Relaxed structures from a DFT study of Mn on Se's site in free-standing monolayer 2H-WSe2

They can include metastable forms and reference structures, such as a clean host or a free molecule. Learned potentials proposed many of the starting structures, and made any amorphous part.

A slab (MnSe71W36, charge +2, net moment 5 μB), relaxed in r2SCAN+rVV10:
108
Lattice="19.7951 0 0 -9.8975 17.143 0 0 0 19" pbc="T T F"
Se 0.001 1.917 7.635
Se 3.331 1.902 7.722
Se 16.467 1.903 7.724
Se 1.662 4.772 7.749
Se 6.61 1.911 7.805
Se 9.898 1.906 7.819
Se 13.186 1.911 7.805
Se -1.661 4.768 7.753
Se 4.957 4.769 7.806
Se 8.251 4.77 7.823
Se 11.546 4.77 7.823
Se 14.839 4.769 7.808
Se -3.305 7.614 7.821
Se 0 7.619 7.808
Se 3.306 7.615 7.82
Se 6.605 7.627 7.832
Se 9.898 7.625 7.835
Se 13.191 7.627 7.832
Se -4.956 10.474 7.834
Se -1.655 10.472 7.824
Se 1.656 10.472 7.823
Se 4.956 10.474 7.833
Se 8.25 10.482 7.835
Se 11.547 10.482 7.836
Se -6.611 13.337 7.82
Se -3.299 13.327 7.819
Se 0 13.325 7.821
Se 3.299 13.327 7.818
Se 6.611 13.337 7.82
Se 9.898 13.334 7.824
Se -8.274 16.197 7.771
Se -4.944 16.18 7.8
Se -1.648 16.188 7.81
Se 1.649 16.188 7.81
Se 4.944 16.18 7.799
Se 8.274 16.196 7.77
W 1.629 2.804 9.338
W 18.17 2.799 9.342
W 3.275 0.03 9.426
W 16.521 0.03 9.425
W -0.003 0.123 9.388
W 0.001 5.675 9.434
W 6.595 0.005 9.469
W 13.2 0.005 9.469
W 4.932 2.852 9.455
W 8.248 2.862 9.485
W 11.549 2.862 9.485
W 14.864 2.851 9.456
W 3.295 5.692 9.468
W 6.597 5.714 9.489
W 9.898 5.714 9.497
W 13.199 5.714 9.49
W 16.501 5.692 9.469
W -1.648 8.558 9.484
W 1.649 8.558 9.484
W 4.948 8.564 9.498
W 8.252 8.578 9.504
W 11.544 8.578 9.504
W 14.849 8.564 9.499
W -6.602 11.442 9.5
W -3.303 11.428 9.493
W 0.001 11.417 9.489
W 3.303 11.428 9.492
W 6.602 11.441 9.499
W 9.898 11.436 9.501
W -8.261 14.316 9.478
W -4.955 14.284 9.479
W -1.651 14.288 9.483
W 1.651 14.288 9.483
W 4.956 14.284 9.478
W 8.261 14.316 9.478
W 0.001 17.138 9.48
Se 3.232 1.9 11.093
Se 6.58 1.906 11.135
Se 9.898 1.901 11.148
Se 13.216 1.906 11.136
Se 16.565 1.898 11.094
Se -1.604 4.669 11.103
Se 1.606 4.672 11.103
Se 4.94 4.745 11.138
Se 14.857 4.744 11.139
Se 0 7.574 11.13
Se 3.289 7.591 11.149
Se 0 13.331 11.149
Se -4.979 16.211 11.117
Se -1.659 16.196 11.146
Se 1.659 16.195 11.145
Se 4.979 16.21 11.116
Se -8.289 16.293 11.096
Se 8.288 16.291 11.097
Se 8.244 4.759 11.159
Se 11.552 4.759 11.159
Se -3.287 7.591 11.151
Se 6.598 7.616 11.164
Se 9.898 7.618 11.17
Se 13.199 7.616 11.165
Se -4.949 10.476 11.163
Se -1.65 10.465 11.155
Se 1.651 10.464 11.155
Se 4.95 10.476 11.162
Se 8.247 10.488 11.17
Se 11.549 10.488 11.17
Se -3.302 13.341 11.152
Se 3.303 13.341 11.152
Se -6.612 13.365 11.154
Se 6.612 13.364 11.153
Se 9.897 13.361 11.154
Mn 0.015 2.301 11.365

A slab (MnSe71W36, charge +1, net moment 4 μB), relaxed in r2SCAN+rVV10:
108
Lattice="19.7951 0 0 -9.8975 17.143 0 0 0 19" pbc="T T F"
Se 0.015 1.897 7.657
Se 1.662 4.799 7.734
Se 8.225 16.162 7.736
Se 3.316 1.906 7.763
Se 6.598 1.914 7.838
Se 13.204 1.913 7.837
Se 16.514 1.924 7.784
Se -1.658 4.735 7.786
Se 4.961 4.764 7.821
Se 8.257 4.762 7.847
Se 14.85 4.76 7.842
Se -3.303 7.608 7.838
Se -0.007 7.63 7.813
Se 3.308 7.627 7.819
Se 6.607 7.619 7.838
Se -1.659 10.478 7.837
Se 1.646 10.482 7.826
Se 4.95 10.475 7.833
Se 8.252 10.469 7.839
Se 11.551 10.469 7.848
Se -6.608 13.329 7.84
Se -3.307 13.333 7.843
Se -0.008 13.337 7.838
Se 3.292 13.332 7.826
Se 6.596 13.322 7.819
Se 9.902 13.322 7.823
Se -8.245 16.178 7.767
Se -4.948 16.189 7.826
Se -1.654 16.196 7.842
Se 1.642 16.196 7.836
Se 4.935 16.19 7.812
Se 9.901 1.91 7.851
Se 11.553 4.762 7.853
Se 9.905 7.615 7.852
Se 13.2 7.614 7.854
Se -4.953 10.47 7.852
W 1.604 2.875 9.349
W 16.529 0.007 9.437
W 19.753 0.038 9.354
W -1.546 2.792 9.402
W 0.011 5.682 9.438
W 3.268 0.018 9.45
W 6.585 0.008 9.501
W 9.895 0.003 9.509
W 13.201 0.005 9.493
W 14.879 2.849 9.493
W 4.924 2.865 9.482
W 8.243 2.859 9.513
W 11.559 2.856 9.515
W -3.277 5.689 9.493
W 3.289 5.702 9.467
W 6.598 5.715 9.503
W 9.902 5.712 9.519
W 13.206 5.708 9.518
W -4.943 8.561 9.516
W -1.652 8.564 9.495
W 1.65 8.568 9.483
W 4.949 8.568 9.497
W 8.25 8.57 9.51
W 11.551 8.568 9.52
W -3.303 11.429 9.51
W -0.003 11.426 9.499
W 3.298 11.429 9.494
W 6.601 11.429 9.497
W 9.897 11.428 9.504
W 13.192 11.432 9.515
W -4.963 14.292 9.502
W -1.657 14.29 9.506
W 1.65 14.289 9.498
W 4.951 14.286 9.482
W 8.253 14.3 9.468
W 11.528 14.304 9.484
Se 3.198 1.912 11.12
Se 16.605 1.887 11.11
Se -1.58 4.672 11.11
Se 1.613 4.71 11.104
Se 0.004 7.583 11.131
Se 3.289 7.601 11.146
Se 6.607 13.351 11.147
Se -4.986 16.212 11.146
Se 4.981 16.204 11.13
Se 8.272 16.248 11.105
Se -8.307 16.277 11.12
Se 6.568 1.912 11.163
Se 9.899 1.905 11.177
Se 13.229 1.9 11.167
Se 14.874 4.745 11.168
Se 4.93 4.763 11.15
Se 8.242 4.762 11.178
Se 11.556 4.757 11.184
Se -3.279 7.592 11.168
Se 6.593 7.619 11.17
Se 9.897 7.619 11.183
Se 13.205 7.613 11.185
Se -4.949 10.474 11.178
Se -1.647 10.468 11.166
Se 1.649 10.467 11.158
Se 4.947 10.477 11.161
Se 8.245 10.481 11.171
Se 11.543 10.481 11.179
Se -3.311 13.341 11.171
Se -0.001 13.333 11.165
Se 3.306 13.338 11.157
Se 9.887 13.349 11.152
Se -6.621 13.356 11.165
Se -1.662 16.197 11.17
Se 1.658 16.192 11.165
Mn 0.381 1.707 11.343

A slab (MnSe71W36, charge +1, net moment 2 μB), relaxed in r2SCAN+rVV10:
108
Lattice="19.7951 0 0 -9.8975 17.143 0 0 0 19" pbc="T T F"
Se 0.001 1.906 7.731
Se 3.323 1.894 7.796
Se 16.475 1.893 7.796
Se -1.651 4.782 7.796
Se 1.652 4.782 7.797
Se -8.236 16.176 7.803
Se 8.237 16.177 7.802
Se 6.6 1.907 7.869
Se 9.898 1.909 7.881
Se 13.197 1.908 7.868
Se 4.951 4.765 7.864
Se 8.252 4.762 7.883
Se 11.545 4.762 7.883
Se 14.844 4.765 7.864
Se -3.306 7.617 7.869
Se 0 7.635 7.855
Se 3.307 7.618 7.869
Se 6.599 7.618 7.884
Se 9.898 7.622 7.888
Se 13.197 7.619 7.884
Se -4.952 10.477 7.882
Se -1.65 10.478 7.874
Se 1.651 10.477 7.874
Se 4.952 10.477 7.882
Se 8.251 10.474 7.884
Se 11.545 10.474 7.885
Se -6.599 13.328 7.87
Se -3.299 13.328 7.874
Se 0 13.335 7.876
Se 3.3 13.328 7.874
Se 6.6 13.327 7.869
Se 9.898 13.334 7.867
Se -4.936 16.185 7.854
Se -1.643 16.19 7.873
Se 1.644 16.189 7.873
Se 4.937 16.184 7.854
W 0.001 0.038 9.423
W -1.626 2.841 9.413
W 1.629 2.84 9.412
W 3.283 0.006 9.485
W 6.598 0 9.531
W 9.898 0.003 9.543
W 13.198 0 9.53
W 16.513 0.005 9.485
W 4.927 2.854 9.516
W 8.241 2.855 9.545
W 11.555 2.854 9.545
W 14.87 2.854 9.516
W -3.28 5.694 9.516
W 0 5.699 9.484
W 3.281 5.695 9.516
W 6.596 5.708 9.544
W 13.2 5.71 9.544
W -4.945 8.57 9.547
W -1.653 8.565 9.532
W 1.653 8.564 9.532
W 4.946 8.57 9.547
W -3.297 11.425 9.544
W 0.001 11.429 9.541
W 3.297 11.427 9.544
W 6.603 11.432 9.547
W 9.898 11.437 9.546
W 13.192 11.433 9.547
W -8.251 14.305 9.519
W -4.952 14.29 9.532
W -1.653 14.285 9.541
W 1.654 14.284 9.541
W 4.954 14.29 9.531
W 8.251 14.306 9.519
W 9.898 5.717 9.552
W 8.245 8.571 9.553
W 11.55 8.57 9.553
Se 16.579 1.896 11.15
Se 3.219 1.897 11.15
Se 6.57 1.904 11.196
Se 9.898 1.906 11.21
Se 13.227 1.904 11.196
Se -1.598 4.688 11.152
Se 1.599 4.688 11.151
Se 4.927 4.751 11.191
Se 8.244 4.757 11.214
Se 11.553 4.757 11.214
Se 14.868 4.75 11.191
Se -3.288 7.592 11.197
Se 0 7.592 11.178
Se 3.289 7.593 11.197
Se 6.591 7.612 11.214
Se 9.898 7.621 11.22
Se 13.205 7.613 11.214
Se -4.948 10.478 11.212
Se -1.646 10.467 11.206
Se 1.648 10.466 11.205
Se 4.948 10.478 11.212
Se 8.251 10.483 11.215
Se 11.545 10.482 11.215
Se -3.307 13.336 11.205
Se 0 13.335 11.207
Se 3.308 13.337 11.205
Se -6.609 13.356 11.199
Se 6.61 13.355 11.199
Se 9.897 13.361 11.193
Se -4.972 16.206 11.179
Se -1.654 16.193 11.205
Se 1.656 16.192 11.204
Se 4.973 16.206 11.178
Se -8.284 16.266 11.154
Se 8.286 16.266 11.153
Mn 0.004 1.925 11.269

A slab (MnSe71W36, charge +1, net moment 6 μB), relaxed in r2SCAN+rVV10:
108
Lattice="19.7951 0 0 -9.8975 17.143 0 0 0 19" pbc="T T F"
Se 0.018 1.897 7.603
Se 3.32 1.91 7.715
Se 1.673 4.814 7.678
Se 8.22 16.149 7.687
Se -8.252 16.177 7.727
Se 6.603 1.914 7.792
Se 9.904 1.911 7.812
Se 13.208 1.913 7.802
Se 16.52 1.924 7.759
Se -1.653 4.726 7.763
Se 4.969 4.769 7.776
Se 8.263 4.763 7.807
Se 11.559 4.761 7.817
Se 14.854 4.758 7.808
Se -3.3 7.603 7.804
Se -0.006 7.632 7.772
Se 3.312 7.635 7.773
Se 6.611 7.621 7.796
Se 9.909 7.614 7.814
Se 13.204 7.611 7.818
Se -4.952 10.468 7.814
Se -1.659 10.479 7.796
Se 1.645 10.483 7.784
Se 4.951 10.476 7.791
Se 8.254 10.467 7.797
Se 11.554 10.466 7.81
Se -6.607 13.327 7.796
Se -3.308 13.333 7.802
Se -0.01 13.338 7.797
Se 3.29 13.332 7.784
Se 6.592 13.316 7.775
Se 9.901 13.316 7.781
Se -4.953 16.192 7.786
Se -1.655 16.197 7.8
Se 1.641 16.196 7.794
Se 4.933 16.187 7.771
W 19.716 0.037 9.297
W 1.601 2.907 9.281
W 3.26 0.024 9.407
W 16.526 -0.001 9.4
W -1.519 2.768 9.384
W 4.929 2.865 9.432
W 0.017 5.686 9.399
W 3.292 5.713 9.419
W 1.654 8.57 9.44
W 4.951 14.282 9.44
W 8.245 14.295 9.424
W 11.528 14.302 9.438
W 6.585 0.011 9.458
W 9.895 0.002 9.468
W 13.199 0 9.454
W 14.883 2.849 9.46
W 8.244 2.859 9.472
W 11.561 2.855 9.478
W -3.275 5.685 9.461
W 6.603 5.718 9.46
W 9.906 5.711 9.481
W 13.211 5.706 9.483
W -4.939 8.559 9.48
W -1.648 8.567 9.456
W 4.953 8.57 9.455
W 8.253 8.57 9.47
W 11.554 8.567 9.482
W -6.603 11.433 9.475
W -3.303 11.429 9.47
W -0.003 11.427 9.457
W 3.297 11.429 9.452
W 6.602 11.427 9.456
W 9.897 11.425 9.463
W -4.965 14.293 9.46
W -1.66 14.291 9.465
W 1.648 14.288 9.457
Se 3.187 1.928 11.061
Se 6.565 1.914 11.121
Se 9.898 1.904 11.137
Se 13.229 1.895 11.129
Se 16.603 1.875 11.083
Se -1.57 4.673 11.078
Se 1.62 4.721 11.064
Se 14.878 4.743 11.137
Se 4.932 4.764 11.102
Se 8.243 4.762 11.138
Se 11.558 4.755 11.148
Se -3.274 7.593 11.131
Se 0.009 7.587 11.09
Se 3.293 7.605 11.105
Se 6.595 7.619 11.129
Se 9.899 7.618 11.145
Se 13.208 7.612 11.149
Se -4.948 10.476 11.139
Se -1.646 10.47 11.127
Se 1.649 10.468 11.115
Se 4.947 10.477 11.119
Se 8.246 10.48 11.131
Se 11.544 10.481 11.14
Se -3.312 13.343 11.13
Se -0.003 13.334 11.123
Se 3.304 13.336 11.115
Se 6.605 13.346 11.107
Se 9.886 13.349 11.107
Se -6.622 13.36 11.125
Se -4.993 16.217 11.1
Se -1.665 16.198 11.129
Se 1.655 16.19 11.126
Se 4.977 16.198 11.091
Se 8.261 16.238 11.071
Se -8.326 16.283 11.064
Mn 0.299 1.75 11.397

A slab (MnSe71W36, net moment 3 μB), relaxed in r2SCAN+rVV10:
108
Lattice="19.7951 0 0 -9.8975 17.143 0 0 0 19" pbc="T T F"
Se 0.001 1.904 7.731
Se 3.321 1.897 7.805
Se 16.477 1.898 7.807
Se -1.655 4.781 7.807
Se 1.654 4.784 7.805
Se -8.232 16.175 7.807
Se 8.232 16.175 7.806
Se 6.602 1.908 7.879
Se 9.898 1.907 7.892
Se 13.194 1.908 7.879
Se 4.952 4.763 7.874
Se 8.25 4.762 7.893
Se 11.546 4.762 7.894
Se 14.844 4.763 7.875
Se -3.304 7.619 7.879
Se 0 7.633 7.863
Se 3.305 7.619 7.878
Se 6.6 7.619 7.893
Se 9.898 7.619 7.899
Se 13.195 7.619 7.894
Se -4.951 10.474 7.893
Se -1.652 10.479 7.884
Se 1.652 10.479 7.883
Se 4.952 10.474 7.892
Se 8.249 10.474 7.893
Se 11.547 10.474 7.894
Se -6.601 13.328 7.879
Se -3.297 13.329 7.884
Se 0 13.333 7.887
Se 3.297 13.329 7.883
Se 6.6 13.328 7.878
Se 9.898 13.329 7.875
Se -4.935 16.182 7.863
Se -1.645 16.19 7.883
Se 1.646 16.19 7.883
Se 4.936 16.182 7.863
W 0 0.035 9.419
W -1.616 2.838 9.422
W 1.621 2.839 9.417
W 3.284 0.008 9.49
W 6.595 0.002 9.539
W 13.2 0.002 9.54
W 16.511 0.008 9.49
W 4.927 2.852 9.524
W 14.869 2.851 9.525
W -3.283 5.697 9.525
W 0 5.696 9.49
W 3.284 5.697 9.524
W -1.65 8.567 9.54
W 1.65 8.566 9.539
W -8.254 14.307 9.525
W -4.953 14.287 9.54
W 1.652 14.286 9.55
W 4.953 14.287 9.539
W 8.255 14.306 9.524
W 9.898 -0.001 9.553
W 8.243 2.856 9.555
W 11.553 2.856 9.555
W 6.594 5.711 9.553
W 9.898 5.712 9.562
W 13.202 5.711 9.553
W -4.945 8.566 9.555
W 4.946 8.566 9.555
W 8.247 8.572 9.562
W 11.548 8.571 9.562
W -6.6 11.433 9.556
W -3.299 11.428 9.553
W 0 11.426 9.55
W 3.3 11.428 9.552
W 6.601 11.433 9.555
W 9.898 11.434 9.553
W -1.651 14.286 9.55
Se 3.213 1.898 11.155
Se 6.571 1.905 11.204
Se 9.898 1.903 11.218
Se 13.225 1.904 11.205
Se 16.583 1.897 11.156
Se -1.6 4.689 11.156
Se 1.601 4.689 11.155
Se 4.927 4.749 11.198
Se 14.869 4.748 11.199
Se 8.241 4.758 11.222
Se 11.554 4.758 11.222
Se -3.285 7.594 11.205
Se 0 7.588 11.184
Se 3.286 7.594 11.204
Se 6.592 7.614 11.222
Se 9.898 7.618 11.227
Se 13.203 7.614 11.222
Se -4.948 10.476 11.219
Se -1.648 10.467 11.213
Se 1.649 10.467 11.212
Se 4.948 10.476 11.218
Se 8.249 10.483 11.222
Se 11.547 10.484 11.222
Se -3.306 13.338 11.213
Se 0 13.333 11.214
Se 3.306 13.338 11.213
Se -6.613 13.357 11.205
Se 6.613 13.357 11.204
Se 9.898 13.358 11.199
Se -4.975 16.205 11.184
Se -1.657 16.194 11.213
Se 1.658 16.193 11.213
Se 4.975 16.205 11.184
Se -8.286 16.27 11.156
Se 8.285 16.267 11.155
Mn 0.011 1.903 11.269

A slab (MnSe71W36, net moment 5 μB), relaxed in r2SCAN+rVV10:
108
Lattice="19.7951 0 0 -9.8975 17.143 0 0 0 19" pbc="T T F"
Se -0.008 1.907 7.675
Se 16.467 1.901 7.727
Se -1.662 4.793 7.724
Se 1.655 4.775 7.747
Se -8.232 16.176 7.75
Se 8.239 16.177 7.746
Se 3.314 1.898 7.754
Se 6.599 1.908 7.815
Se 9.895 1.907 7.825
Se 13.188 1.908 7.806
Se 4.951 4.763 7.813
Se 8.246 4.763 7.829
Se 11.541 4.764 7.824
Se 14.838 4.767 7.801
Se -3.307 7.626 7.805
Se 0.001 7.631 7.797
Se 3.305 7.616 7.816
Se 6.599 7.619 7.831
Se 9.895 7.619 7.833
Se 13.191 7.622 7.824
Se -4.952 10.477 7.824
Se -1.651 10.48 7.815
Se 1.653 10.479 7.817
Se 4.952 10.474 7.829
Se 8.248 10.474 7.83
Se 11.545 10.475 7.828
Se -6.6 13.329 7.813
Se -3.296 13.33 7.816
Se 0.002 13.333 7.82
Se 3.3 13.33 7.818
Se 6.603 13.329 7.816
Se 9.897 13.328 7.81
Se -4.934 16.182 7.797
Se -1.645 16.191 7.817
Se 1.646 16.19 7.816
Se 4.94 16.185 7.799
W -1.644 2.863 9.326
W 0.009 0.038 9.365
W 3.292 0.002 9.433
W 16.521 0.01 9.424
W 1.611 2.831 9.369
W 14.862 2.852 9.45
W -3.286 5.705 9.449
W 0 5.689 9.422
W 6.595 0 9.475
W 9.898 0 9.485
W 13.2 0.005 9.471
W 4.929 2.853 9.465
W 8.242 2.856 9.49
W 11.551 2.857 9.486
W 3.284 5.694 9.464
W 6.593 5.711 9.491
W 9.896 5.713 9.496
W 13.198 5.714 9.482
W -4.947 8.568 9.485
W -1.653 8.567 9.47
W 1.649 8.567 9.474
W 4.945 8.566 9.492
W 8.246 8.572 9.498
W 11.547 8.572 9.495
W -6.6 11.433 9.489
W -3.299 11.428 9.484
W 0.001 11.426 9.483
W 3.3 11.429 9.488
W 6.601 11.434 9.492
W 9.897 11.433 9.489
W -8.253 14.302 9.462
W -4.951 14.287 9.474
W -1.65 14.286 9.483
W 1.653 14.287 9.483
W 4.953 14.289 9.474
W 8.258 14.307 9.463
Se 3.22 1.89 11.106
Se 6.573 1.903 11.141
Se 13.225 1.907 11.135
Se 16.584 1.91 11.078
Se -1.61 4.69 11.081
Se 1.598 4.692 11.096
Se 4.927 4.749 11.139
Se 14.867 4.75 11.123
Se -3.288 7.595 11.134
Se -0.003 7.585 11.114
Se 3.283 7.595 11.141
Se -1.648 10.466 11.144
Se 1.648 10.467 11.147
Se -3.304 13.336 11.145
Se 0.001 13.333 11.147
Se 3.307 13.34 11.147
Se -6.609 13.354 11.14
Se 6.612 13.358 11.14
Se 9.899 13.356 11.137
Se -4.967 16.2 11.124
Se -1.655 16.193 11.146
Se 1.66 16.195 11.145
Se 4.978 16.211 11.115
Se -8.273 16.26 11.106
Se 8.287 16.268 11.096
Se 9.899 1.904 11.151
Se 8.241 4.758 11.158
Se 11.555 4.759 11.153
Se 6.591 7.614 11.159
Se 9.898 7.619 11.162
Se 13.203 7.614 11.153
Se -4.947 10.476 11.15
Se 4.948 10.477 11.154
Se 8.248 10.484 11.159
Se 11.547 10.483 11.156
Mn 0.189 1.784 11.325

A slab (MnSe71W36, charge +1, net moment 4 μB), relaxed in HSE06:
108
Lattice="19.7233 0 0 -9.8616 17.0809 0 0 0 19" pbc="T T F"
Se 0.015 1.891 7.623
Se 3.301 1.902 7.717
Se 16.457 1.918 7.735
Se -1.651 4.715 7.738
Se 1.658 4.777 7.689
Se -8.22 16.121 7.722
Se 8.201 16.105 7.692
Se 6.573 1.909 7.783
Se 9.865 1.904 7.793
Se 13.158 1.907 7.782
Se 4.943 4.748 7.769
Se 8.227 4.746 7.791
Se 11.512 4.745 7.796
Se 14.798 4.742 7.788
Se -3.29 7.578 7.784
Se -0.006 7.6 7.76
Se 3.296 7.598 7.766
Se 6.583 7.592 7.783
Se 9.87 7.588 7.795
Se 13.153 7.586 7.797
Se -4.935 10.432 7.795
Se -1.652 10.44 7.78
Se 1.641 10.443 7.771
Se 4.933 10.437 7.777
Se 8.223 10.432 7.784
Se 11.509 10.431 7.793
Se -6.586 13.282 7.785
Se -3.296 13.285 7.785
Se -0.008 13.289 7.78
Se 3.282 13.284 7.77
Se 6.574 13.275 7.766
Se 9.865 13.274 7.772
Se -4.934 16.133 7.774
Se -1.648 16.138 7.784
Se 1.638 16.138 7.779
Se 4.92 16.131 7.759
W 19.677 0.034 9.312
W 1.601 2.869 9.306
W 3.254 0.019 9.399
W 6.562 0.009 9.441
W 9.859 0.003 9.447
W 13.154 0.004 9.434
W 16.468 0.005 9.386
W -1.545 2.784 9.354
W 14.825 2.84 9.438
W 4.908 2.856 9.428
W -3.265 5.668 9.439
W 0.011 5.663 9.387
W 3.28 5.685 9.414
W 6.576 5.695 9.445
W -1.645 8.533 9.436
W 1.645 8.537 9.425
W 4.932 8.538 9.439
W -3.291 11.388 9.449
W -0.003 11.386 9.438
W 3.286 11.388 9.435
W 6.577 11.388 9.439
W 9.861 11.386 9.447
W -4.945 14.24 9.442
W -1.652 14.238 9.444
W 1.643 14.237 9.437
W 4.934 14.234 9.425
W 8.221 14.246 9.416
W 11.486 14.251 9.43
W 8.214 2.849 9.453
W 11.518 2.846 9.455
W 9.867 5.691 9.458
W 13.159 5.687 9.458
W -4.924 8.53 9.456
W 8.221 8.539 9.451
W 11.51 8.537 9.459
W 13.144 11.39 9.455
Se 3.199 1.906 11.064
Se 6.548 1.905 11.101
Se 9.864 1.898 11.112
Se 13.178 1.892 11.104
Se 16.536 1.877 11.056
Se -1.576 4.663 11.055
Se 1.61 4.704 11.052
Se 4.916 4.748 11.091
Se 8.214 4.745 11.115
Se 11.514 4.74 11.121
Se 14.818 4.729 11.109
Se -3.268 7.568 11.106
Se 0.004 7.561 11.071
Se 3.279 7.578 11.087
Se 6.57 7.592 11.108
Se 9.862 7.591 11.119
Se 13.157 7.586 11.121
Se -4.93 10.436 11.114
Se -1.641 10.431 11.102
Se 1.643 10.431 11.094
Se 4.928 10.44 11.099
Se 8.215 10.442 11.109
Se 11.503 10.442 11.117
Se -6.594 13.305 11.104
Se -3.297 13.292 11.106
Se -0.001 13.286 11.1
Se 3.292 13.289 11.094
Se 6.581 13.299 11.088
Se 9.851 13.297 11.094
Se -1.655 16.137 11.106
Se 1.651 16.133 11.101
Se 4.959 16.143 11.071
Se -8.272 16.209 11.065
Se -4.965 16.152 11.084
Se 8.234 16.182 11.054
Mn 0.363 1.709 11.377

A slab (MnSe71W36, charge +1, net moment 6 μB), relaxed in HSE06:
108
Lattice="19.7233 0 0 -9.8616 17.0809 0 0 0 19" pbc="T T F"
Se 0.017 1.891 7.574
Se 1.666 4.792 7.638
Se 8.197 16.095 7.65
Se 3.308 1.902 7.671
Se 6.577 1.908 7.745
Se 16.459 1.918 7.71
Se -1.649 4.708 7.714
Se 4.948 4.751 7.73
Se -0.007 7.603 7.724
Se 3.299 7.605 7.726
Se 6.586 7.594 7.747
Se -1.654 10.44 7.748
Se 1.639 10.445 7.736
Se 4.933 10.438 7.742
Se 8.223 10.431 7.749
Se -0.01 13.289 7.747
Se 3.278 13.284 7.735
Se 6.57 13.271 7.729
Se 9.865 13.271 7.737
Se -8.226 16.121 7.687
Se -4.937 16.133 7.74
Se 1.635 16.138 7.745
Se 4.916 16.129 7.723
Se 9.867 1.905 7.761
Se 13.16 1.907 7.753
Se 8.231 4.746 7.757
Se 11.516 4.745 7.767
Se 14.8 4.74 7.761
Se -3.29 7.575 7.756
Se 9.872 7.587 7.764
Se 13.154 7.584 7.769
Se -4.936 10.431 7.765
Se 11.51 10.43 7.761
Se -6.586 13.281 7.751
Se -3.298 13.285 7.753
Se -1.65 16.138 7.751
W 1.605 2.895 9.24
W 19.649 0.037 9.262
W -1.529 2.764 9.331
W 3.248 0.023 9.361
W 6.56 0.01 9.406
W 9.858 0.002 9.415
W 13.152 0.001 9.401
W 16.464 0.001 9.352
W 8.214 2.849 9.419
W 11.518 2.846 9.425
W 14.827 2.839 9.41
W 4.911 2.856 9.384
W -3.264 5.664 9.411
W 0.014 5.665 9.35
W 3.28 5.692 9.372
W 6.578 5.697 9.408
W 9.869 5.691 9.427
W 13.161 5.686 9.431
W -4.923 8.529 9.428
W -1.643 8.534 9.404
W 1.647 8.538 9.388
W 4.933 8.539 9.403
W 8.222 8.539 9.418
W 11.511 8.537 9.43
W -3.292 11.388 9.418
W -0.004 11.386 9.405
W 3.285 11.388 9.4
W 6.577 11.387 9.404
W 9.86 11.385 9.413
W 13.143 11.392 9.424
W -4.947 14.241 9.409
W -1.654 14.239 9.412
W 1.641 14.237 9.404
W 4.932 14.232 9.389
W 8.216 14.243 9.378
W 11.485 14.251 9.392
Se 3.189 1.918 11.015
Se 16.534 1.867 11.031
Se -1.568 4.661 11.026
Se 1.615 4.71 11.015
Se 4.915 4.748 11.049
Se 0.007 7.561 11.036
Se 4.956 16.139 11.037
Se -8.287 16.216 11.019
Se -4.972 16.157 11.048
Se 8.225 16.176 11.022
Se 6.544 1.907 11.066
Se 9.862 1.897 11.08
Se 13.178 1.889 11.074
Se 8.213 4.745 11.082
Se 11.514 4.739 11.091
Se 14.82 4.727 11.082
Se -3.264 7.567 11.076
Se 3.28 7.579 11.05
Se 6.57 7.592 11.074
Se 9.862 7.591 11.088
Se 13.158 7.585 11.093
Se -4.93 10.438 11.083
Se -1.641 10.432 11.071
Se 1.643 10.431 11.06
Se 4.928 10.44 11.063
Se 8.214 10.442 11.076
Se 11.502 10.443 11.085
Se -6.597 13.309 11.071
Se -3.3 13.294 11.074
Se -0.003 13.286 11.067
Se 3.291 13.288 11.059
Se 6.579 13.297 11.053
Se 9.849 13.299 11.057
Se -1.658 16.139 11.072
Se 1.648 16.132 11.069
Mn 0.292 1.759 11.426
